Relaxed point defects in CrSi11O25 (P1)

Each is one defect in a periodic cell, named by the atoms that it adds and removes. Nearby atoms may have rearranged, and its site needn't be the most stable one. Unless it was free, the lattice is the bulk crystal's, which may come from another functional.

One O vacancy (Cr2O49Si22, net moment 2 μB), relaxed in r2SCAN:
73
Lattice="10.0523 0.0251 -0.0562 -2.4553 7.2307 -6.8495 10.0954 17.3698 -0.0817" pbc="T T T"
O 8.646 22.431 -6.895
O 13.737 22.678 -6.865
O 3.618 8.875 -6.81
O 6.17 13.211 -6.786
O 3.596 13.779 -6.847
O 8.693 13.992 -6.816
O 5.382 15.723 -6.846
O 8.657 17.56 -6.832
O 11.217 21.891 -6.822
Si 10.242 14.402 -6.659
Si 15.285 23.099 -6.702
O 1.09 9.518 -6.482
O 8.591 8.924 -6.37
Si 2.606 10.041 -6.355
O 6.137 18.204 -6.406
Si 7.652 18.733 -6.363
Si 10.081 22.931 -6.358
Si 7.502 10.118 -6.252
Si 5.04 14.251 -6.304
O 13.64 17.602 -6.341
Si 12.543 18.778 -6.271
O 5.54 5.879 -5.052
O 10.606 14.538 -5.091
O 7.986 19.192 -4.859
O 2.866 10.446 -4.816
O -0.029 5.619 -4.67
O 7.222 10.429 -4.698
O 5.02 14.259 -4.695
O 12.205 19.097 -4.705
O 11.411 12.38 -3.792
O 16.483 21.099 -3.848
Si 6.217 5.346 -3.695
Si 11.258 14.004 -3.726
Si 12.678 11.381 -3.57
Si 17.749 20.106 -3.607
O 7.707 5.976 -3.503
O 12.754 14.611 -3.515
Si 9.177 5.287 -3.408
Si 14.225 13.924 -3.44
O 14.517 18.788 -3.359
O 13.999 12.308 -3.317
Cr 13.131 19.507 -3.297
O 3.279 3.685 -3.187
O 8.952 3.682 -3.248
Cr 7.385 11.355 -3.207
O 7.727 12.875 -3.184
O 10.342 14.469 -2.487
O 5.317 5.811 -2.441
O 17.478 19.123 -2.368
O 12.401 10.419 -2.314
O 10.016 5.848 -2.157
O 15.064 14.451 -2.178
O 12.268 19.012 -1.88
O 7.268 10.344 -1.763
Si 5.058 5.615 -0.865
Si 10.088 14.282 -0.906
Si 7.489 1.434 -0.712
Si 12.523 10.111 -0.734
Si 10.091 5.701 -0.552
Si 15.139 14.37 -0.569
O 18.022 17.27 -0.592
O 5.309 4.07 -0.48
O 3.55 6.021 -0.475
O 12.976 8.585 -0.531
O 10.315 12.727 -0.547
O 8.591 14.708 -0.504
Si 2.383 1.341 -0.206
O 10.536 4.199 -0.153
Si 7.445 10.04 -0.19
O 8.575 2.435 -0.079
O 13.621 11.116 -0.116
O 15.585 12.875 -0.129
O 12.866 17.164 -0.096
